Relaxed structures: R-3 La4Ti3O12(10-14) on I41/amd TiO2(112)

1 cell of La4Ti3O12(10-14) on 2 of TiO2(112), with [1-210] along [1-10]; the film is strained by +1.1% and −3.5% in the plane and +0.9% along its normal. The learned potential PET-MAD placed the film on the substrate, for up to three pairs of terminations. DFT then relaxed up to 6 Å on each side of the interface, with the rest of the substrate held and the rest of the film rigid, and the same atoms of each slab alone.

The interface (20 La, 124 O and 47 Ti atoms), relaxed in r2SCAN+rVV10:
191
Lattice="5.3533 0 0 0 10.9188 0 0 0 51.84" pbc="T T F"
O 5.276 2.22 6.567
O 4.09 4.95 6.569
O 5.276 7.679 6.567
O 4.09 10.409 6.569
Ti 4.228 1.005 7.554
Ti 5.136 3.733 7.554
Ti 4.228 6.464 7.554
Ti 5.136 9.193 7.554
O 0.067 0.151 8.548
O 3.947 2.88 8.549
O 0.067 5.61 8.548
O 3.947 8.339 8.549
O 2.679 0.786 8.809
O 1.334 3.515 8.811
O 2.679 6.245 8.809
O 1.334 8.975 8.811
Ti 2.595 2.453 9.837
Ti 1.419 5.182 9.833
Ti 2.595 7.912 9.837
Ti 1.419 10.641 9.833
O 1.326 1.464 10.802
O 2.688 4.193 10.803
O 1.326 6.923 10.802
O 2.688 9.653 10.803
O 3.99 2.121 11.187
O 0.023 4.851 11.185
O 3.99 7.58 11.187
O 0.023 10.311 11.185
Ti 0 1.102 12.148
Ti 4.015 3.832 12.148
Ti 0 6.561 12.148
Ti 4.015 9.291 12.148
O 4.015 0.102 13.121
O 0 2.831 13.121
O 4.015 5.561 13.121
O 0 8.291 13.121
O 1.338 0.79 13.508
O 2.677 3.52 13.508
O 1.338 6.249 13.508
O 2.677 8.979 13.508
Ti 1.338 2.519 14.481
Ti 2.677 5.249 14.481
Ti 1.338 7.979 14.481
Ti 2.677 10.709 14.481
O 2.677 1.519 15.454
O 1.338 4.249 15.454
O 2.677 6.978 15.454
O 1.338 9.708 15.454
O 0 2.208 15.841
O 4.015 4.937 15.841
O 0 7.667 15.841
O 4.015 10.397 15.841
Ti 4.015 1.207 16.814
Ti 0 3.937 16.814
Ti 4.015 6.667 16.814
Ti 0 9.396 16.814
O 0 0.207 17.787
O 4.015 2.937 17.787
O 0 5.666 17.787
O 4.015 8.396 17.787
O 2.677 0.895 18.174
O 1.338 3.625 18.174
O 2.677 6.355 18.174
O 1.338 9.084 18.174
Ti 2.677 2.625 19.147
Ti 1.338 5.354 19.147
Ti 2.677 8.084 19.147
Ti 1.338 10.814 19.147
O 1.314 1.634 20.088
O 2.731 4.343 20.053
O 2.687 9.787 20.12
O 1.415 7.058 20.228
O 3.984 2.243 20.495
O 0.059 5.041 20.518
O 4.069 7.771 20.487
O 0.004 10.501 20.504
Ti 5.316 1.298 21.401
Ti 5.306 6.812 21.442
Ti 4.066 3.977 21.454
Ti 4.066 9.439 21.586
O 3.861 5.72 22.284
O 0.06 3.043 22.392
O 4.1 0.251 22.543
O 0.05 8.453 22.527
O 1.342 0.991 22.72
O 2.672 3.579 22.703
O 2.719 9.092 22.817
O 0.816 6.271 23.14
Ti 2.366 5.439 23.418
Ti 2.507 10.888 23.563
Ti 1.423 2.699 23.903
Ti 1.399 8.098 24.204
O 2.865 6.839 24.491
O 1.416 9.903 24.73
O 2.608 1.44 24.823
O 1.813 4.35 24.83
O 5.202 2.781 24.953
La 4.884 5.312 25.48
O 0.431 7.578 25.662
Ti 4.455 1.686 26.282
O 4.56 10.753 26.419
O 2.932 8.609 26.543
La 1.851 10.894 26.919
O 3.333 5.149 27.206
O 3.136 2.033 27.41
Ti 4.432 8.955 27.423
O 0.402 1.913 27.527
O 0.601 5.022 27.573
La 1.815 7.102 27.954
O 4.595 7.287 28.289
O 0.825 9.403 28.375
Ti 4.425 5.239 28.675
La 1.792 3.347 28.93
O 3.53 9.638 28.899
O 1.965 0.76 29.379
O 4.239 3.549 29.398
La 4.489 1.056 29.579
O 2.87 5.783 29.761
Ti 1.803 10.022 30.122
O 0.226 5.704 30.268
O 1.642 7.983 30.591
La 4.474 8.118 30.734
O 0.237 10.308 31.021
O 0.619 2.332 31.073
Ti 1.802 6.157 31.305
O 3.001 10.019 31.544
O 3.374 1.955 31.589
La 4.495 4.214 31.881
O 2.072 4.317 31.937
O 3.317 6.677 32.385
Ti 1.797 2.31 32.489
O 0.626 6.391 32.84
La 4.46 0.428 33.106
O 4.797 8.764 33.198
O 1.485 0.668 33.323
La 1.823 8.999 33.408
O 0.297 3.036 33.681
Ti 4.487 7.121 34.025
O 2.961 2.758 34.137
O 4.21 5.113 34.595
La 1.787 5.222 34.632
O 2.907 7.476 34.931
O 3.282 10.33 34.976
Ti 4.479 3.274 35.209
O 0.324 7.136 35.448
O 0.698 9.991 35.493
La 1.818 1.331 35.785
O 4.748 1.435 35.841
O 0.64 3.795 36.289
Ti 4.473 10.346 36.394
O 3.303 3.508 36.745
La 1.784 8.464 37.011
O 2.12 5.881 37.102
O 4.162 8.704 37.227
La 4.499 6.116 37.312
O 2.973 0.153 37.585
Ti 1.81 4.238 37.93
O 0.284 10.794 38.041
O 1.533 2.23 38.499
La 4.464 2.339 38.536
O 0.23 4.593 38.835
O 0.605 7.447 38.88
Ti 1.802 0.391 39.113
O 3.001 4.253 39.353
O 3.374 7.108 39.398
La 4.479 9.252 39.725
O 1.95 9.492 39.868
O 3.452 0.828 40.129
Ti 1.755 7.423 40.336
O 0.851 0.887 40.69
La 4.447 5.546 40.849
O 4.74 3.007 41.069
O 1.617 5.742 41.066
La 1.802 3.22 41.471
O 0.202 7.789 41.565
Ti 4.557 1.254 41.679
O 2.878 8.018 42.031
O 4.548 10.156 41.978
La 1.773 10.261 42.385
O 3.034 1.491 42.821
O 3.164 4.641 42.81
O 0.287 1.319 43.282
O 0.523 4.551 43.256
Ti 4.403 8.666 43.271
La 1.641 6.661 43.445
O 0.705 8.855 43.97
Ti 4.348 4.761 44.133
O 4.275 6.693 44.153
O 3.395 9.79 44.285
La 4.092 1.221 44.797
O 4.037 3.41 45.31

The strained slab of R-3 La4Ti3O12(10-14) alone (20 La, 60 O and 15 Ti atoms), relaxed in r2SCAN+rVV10:
95
Lattice="5.3533 0 0 0 10.9188 0 0 0 33.6" pbc="T T F"
O 4.932 3.087 6.666
La 4.898 5.303 7.202
O 0.234 7.644 7.715
O 4.775 10.751 7.813
Ti 4.654 1.746 7.865
O 2.928 8.614 8.027
La 1.974 10.78 8.573
O 3.327 5.202 8.723
Ti 4.582 8.777 8.728
O 3.134 1.937 8.762
O 0.479 1.896 9.191
O 0.606 5.027 9.193
La 1.853 7.177 9.623
O 4.445 7.279 10.01
O 0.736 9.433 9.983
Ti 4.424 5.259 10.305
O 3.426 9.65 10.434
La 1.822 3.307 10.581
O 4.237 3.513 10.922
O 2.003 0.782 10.956
La 4.533 0.97 11.15
O 2.796 5.646 11.338
Ti 1.868 10.018 11.683
O 0.186 5.688 11.866
O 1.677 7.948 12.143
La 4.487 8.164 12.28
O 0.267 10.304 12.608
O 0.627 2.324 12.658
Ti 1.811 6.138 12.896
O 3.009 10 13.136
O 3.383 1.936 13.181
La 4.503 4.196 13.473
O 2.08 4.299 13.528
O 3.325 6.659 13.976
Ti 1.805 2.292 14.081
O 0.634 6.372 14.432
La 4.469 0.41 14.698
O 4.806 8.745 14.79
O 1.494 0.65 14.915
La 1.831 8.98 14.999
O 0.305 3.017 15.272
Ti 4.495 7.103 15.617
O 2.969 2.74 15.728
O 4.218 5.095 16.186
La 1.796 5.204 16.224
O 2.916 7.457 16.522
O 3.29 10.311 16.567
Ti 4.488 3.255 16.8
O 0.332 7.117 17.04
O 0.706 9.972 17.085
La 1.827 1.313 17.377
O 4.757 1.416 17.433
O 0.649 3.776 17.881
Ti 4.482 10.328 17.985
O 3.311 3.49 18.336
La 1.792 8.446 18.602
O 2.129 5.863 18.694
O 4.17 8.686 18.819
La 4.508 6.098 18.904
O 2.982 0.135 19.177
Ti 1.819 4.22 19.521
O 0.292 10.776 19.633
O 1.542 2.212 20.091
La 4.472 2.321 20.128
O 0.239 4.574 20.426
O 0.614 7.428 20.472
Ti 1.811 0.373 20.705
O 3.009 4.235 20.944
O 3.383 7.089 20.989
La 4.488 9.234 21.317
O 1.958 9.473 21.459
O 3.46 0.809 21.721
Ti 1.764 7.404 21.928
O 0.859 0.869 22.281
La 4.455 5.527 22.441
O 4.749 2.989 22.661
O 1.626 5.723 22.657
La 1.811 3.201 23.063
O 0.211 7.77 23.157
Ti 4.566 1.235 23.271
O 2.886 8 23.623
O 4.556 10.137 23.57
La 1.782 10.243 23.976
O 3.043 1.472 24.413
O 3.172 4.623 24.402
O 0.531 4.533 24.848
O 0.295 1.3 24.874
Ti 4.412 8.648 24.863
La 1.65 6.642 25.037
O 0.714 8.836 25.561
Ti 4.357 4.742 25.724
O 4.283 6.674 25.745
O 3.403 9.772 25.876
La 4.101 1.202 26.389
O 4.045 3.392 26.901

The interface (20 La, 124 O and 47 Ti atoms), relaxed in r2SCAN+rVV10:
191
Lattice="5.3533 0 0 0 10.9188 0 0 0 53.76" pbc="T T F"
O 5.276 2.22 7.422
O 4.09 4.95 7.424
O 5.276 7.679 7.422
O 4.09 10.409 7.424
Ti 4.228 1.005 8.409
Ti 5.136 3.733 8.409
Ti 4.228 6.464 8.409
Ti 5.136 9.193 8.409
O 0.067 0.151 9.403
O 3.947 2.88 9.404
O 0.067 5.61 9.403
O 3.947 8.339 9.404
O 2.679 0.786 9.664
O 1.334 3.515 9.666
O 2.679 6.245 9.664
O 1.334 8.975 9.666
Ti 2.595 2.453 10.691
Ti 1.419 5.182 10.688
Ti 2.595 7.912 10.691
Ti 1.419 10.641 10.688
O 1.326 1.464 11.657
O 2.688 4.193 11.659
O 1.326 6.923 11.657
O 2.688 9.653 11.659
O 3.99 2.121 12.042
O 0.023 4.851 12.04
O 3.99 7.58 12.042
O 0.023 10.311 12.04
Ti 0 1.102 13.003
Ti 4.015 3.832 13.003
Ti 0 6.561 13.003
Ti 4.015 9.291 13.003
O 4.015 0.102 13.976
O 0 2.831 13.976
O 4.015 5.561 13.976
O 0 8.291 13.976
O 1.338 0.79 14.363
O 2.677 3.52 14.363
O 1.338 6.249 14.363
O 2.677 8.979 14.363
Ti 1.338 2.519 15.336
Ti 2.677 5.249 15.336
Ti 1.338 7.979 15.336
Ti 2.677 10.709 15.336
O 2.677 1.519 16.309
O 1.338 4.249 16.309
O 2.677 6.978 16.309
O 1.338 9.708 16.309
O 0 2.208 16.696
O 4.015 4.937 16.696
O 0 7.667 16.696
O 4.015 10.397 16.696
Ti 4.015 1.207 17.669
Ti 0 3.937 17.669
Ti 4.015 6.667 17.669
Ti 0 9.396 17.669
O 0 0.207 18.642
O 4.015 2.937 18.642
O 0 5.666 18.642
O 4.015 8.396 18.642
O 2.677 0.895 19.029
O 1.338 3.625 19.029
O 2.677 6.355 19.029
O 1.338 9.084 19.029
Ti 2.677 2.625 20.002
Ti 1.338 5.354 20.002
Ti 2.677 8.084 20.002
Ti 1.338 10.814 20.002
O 1.282 7.1 20.941
O 2.751 9.848 20.864
O 1.339 1.622 20.994
O 2.708 4.335 20.959
O 0.041 4.987 21.337
O 4.009 2.236 21.372
O 3.946 7.774 21.433
O 5.34 10.505 21.404
Ti 0.006 1.275 22.344
Ti 4.108 3.997 22.265
Ti 5.353 6.828 22.346
Ti 3.974 9.499 22.386
O 4.109 5.644 23.248
O 5.282 2.972 23.37
O 5.296 8.481 23.416
O 2.413 9.471 23.369
O 4.17 0.264 23.565
O 1.294 6.429 23.606
O 1.355 1.03 23.699
O 2.665 3.739 23.671
Ti 2.683 5.563 24.459
Ti 1.412 2.873 24.648
Ti 1.603 8.273 24.62
Ti 2.639 0.196 24.672
O 3.216 7.419 24.752
O 0.922 4.343 25.589
O 2.498 1.762 25.777
O 2.177 9.713 25.8
O 3.211 5.28 26.184
O 1.029 7.172 26.182
La 3.964 7.585 26.936
Ti 1.318 5.566 27.214
O 5.086 1.482 27.558
La 3.975 3.699 27.832
O 1.32 3.695 28.076
O 5.152 5.851 28.175
O 5.334 8.966 28.274
Ti 1.163 1.849 28.599
O 2.506 5.973 28.55
O 2.825 8.674 28.794
La 3.936 10.85 29.103
O 1.458 0.068 29.301
O 2.995 2.18 29.404
Ti 1.192 8.972 29.585
O 0.232 2.273 30.099
O 4.109 4.477 30.307
La 3.869 7.113 30.364
La 1.23 4.785 30.471
O 0.891 7.287 30.456
O 5.045 9.605 30.876
Ti 3.879 2.839 31.173
O 2.365 9.341 31.337
O 3.652 0.801 31.712
La 1.197 0.875 31.831
O 2.3 3.175 32.014
O 2.673 6.029 32.142
Ti 3.864 9.886 32.372
O 5.062 2.829 32.611
O 0.083 5.684 32.657
La 1.203 7.943 32.948
O 4.133 8.046 33.004
O 0.025 10.406 33.452
Ti 3.858 6.039 33.557
O 2.687 10.12 33.908
La 1.169 4.157 34.174
O 1.505 1.574 34.266
O 3.547 4.397 34.391
La 3.884 1.809 34.475
O 2.358 6.765 34.748
Ti 1.195 10.85 35.093
O 5.022 6.487 35.204
O 0.918 8.842 35.662
La 3.849 8.951 35.7
O 4.968 0.286 35.998
O 5.343 3.14 36.043
Ti 1.187 7.003 36.276
O 2.385 10.865 36.516
O 2.759 2.801 36.561
La 3.88 5.06 36.852
O 1.457 5.163 36.908
O 2.702 7.524 37.356
Ti 1.182 3.156 37.461
O 0.011 7.237 37.812
La 3.845 1.274 38.078
O 4.182 9.61 38.17
O 0.87 1.514 38.295
La 1.208 9.845 38.379
O 5.035 3.882 38.652
Ti 3.872 7.967 38.997
O 2.345 3.604 39.108
O 3.594 5.959 39.566
La 1.172 6.068 39.604
O 2.667 0.257 39.947
O 2.292 8.322 39.902
Ti 3.864 4.12 40.181
O 5.062 7.982 40.42
O 0.083 10.837 40.465
La 1.192 2.191 40.727
O 4.09 2.284 40.843
O 5.336 4.67 41.257
Ti 3.886 0.244 41.358
O 2.669 4.373 41.684
La 1.183 9.191 42.013
O 1.491 6.706 42.057
La 3.879 6.868 42.224
O 3.637 9.522 42.157
O 2.158 0.741 42.478
Ti 1.191 5.075 43.007
O 4.827 0.879 43.098
O 0.951 3.038 43.322
La 3.843 3.217 43.433
O 5.226 8.121 43.844
O 4.953 5.377 43.864
Ti 1.275 1.25 43.957
O 2.441 5.177 44.28
O 2.532 8.25 44.285
La 3.743 10.27 44.615
O 2.761 1.689 44.927
O 1.083 10.454 44.864
Ti 0.858 8.514 45.335
La 3.522 6.75 45.723
O 4.571 8.84 46.244
O 1.422 7.175 46.417

The strained slab of R-3 La4Ti3O12(10-14) alone (20 La, 60 O and 15 Ti atoms), relaxed in r2SCAN+rVV10:
95
Lattice="5.3533 0 0 0 10.9188 0 0 0 33.6" pbc="T T F"
O 0.957 6.823 6.663
O 3.158 5.159 6.827
La 4.184 7.256 7.322
Ti 1.507 5.481 7.738
O 4.96 1.371 8.136
O 1.286 3.528 8.206
La 3.982 3.715 8.454
O 5.199 5.739 8.776
O 5.263 8.801 8.81
Ti 1.093 1.809 9.1
O 2.507 5.857 9.228
O 2.763 8.602 9.18
O 1.417 0.022 9.737
La 3.892 10.775 9.659
O 2.877 2.194 9.976
Ti 1.189 8.908 10.057
O 0.194 2.305 10.581
La 3.863 7.112 10.835
O 4.095 4.465 10.913
La 1.204 4.791 11.049
O 0.89 7.28 11.004
O 5.073 9.618 11.401
Ti 3.847 2.828 11.72
O 2.406 9.322 11.794
O 3.639 0.785 12.233
La 1.183 0.867 12.338
O 2.281 3.153 12.58
O 2.668 6.023 12.667
Ti 3.866 9.866 12.889
O 5.064 2.81 13.129
O 0.085 5.664 13.174
La 1.206 7.924 13.465
O 4.136 8.027 13.521
O 0.027 10.387 13.969
Ti 3.861 6.02 14.074
O 2.69 10.101 14.425
La 1.171 4.138 14.691
O 1.508 1.555 14.783
O 3.549 4.378 14.908
La 3.886 1.79 14.992
O 2.361 6.746 15.265
Ti 1.197 10.831 15.61
O 5.024 6.468 15.721
O 0.92 8.823 16.179
La 3.851 8.932 16.217
O 4.971 0.267 16.515
O 5.346 3.121 16.56
Ti 1.19 6.984 16.793
O 2.388 10.845 17.033
O 2.761 2.782 17.078
La 3.882 5.041 17.369
O 1.459 5.144 17.425
O 2.704 7.504 17.873
Ti 1.184 3.137 17.978
O 0.013 7.218 18.329
La 3.848 1.255 18.595
O 4.184 9.591 18.687
O 0.872 1.495 18.812
La 1.21 9.826 18.896
O 5.037 3.863 19.169
Ti 3.874 7.948 19.514
O 2.348 3.585 19.625
O 3.597 5.94 20.084
La 1.174 6.049 20.121
O 2.294 8.303 20.419
O 2.669 0.238 20.464
Ti 3.866 4.101 20.698
O 5.064 7.963 20.937
O 0.085 10.818 20.982
La 1.194 2.171 21.244
O 4.093 2.265 21.36
O 5.339 4.651 21.774
Ti 3.889 0.225 21.875
O 2.672 4.354 22.201
La 1.186 9.172 22.53
O 1.493 6.687 22.574
La 3.882 6.849 22.741
O 3.639 9.503 22.674
O 2.16 0.721 22.995
Ti 1.194 5.056 23.524
O 4.83 0.859 23.615
O 0.953 3.019 23.84
La 3.845 3.198 23.95
O 4.955 5.358 24.381
O 5.229 8.101 24.361
Ti 1.277 1.23 24.474
O 2.443 5.158 24.797
O 2.535 8.231 24.802
La 3.746 10.251 25.132
O 2.763 1.67 25.444
O 1.086 10.435 25.381
Ti 0.861 8.495 25.852
La 3.524 6.731 26.24
O 4.574 8.82 26.761
O 1.425 7.156 26.934
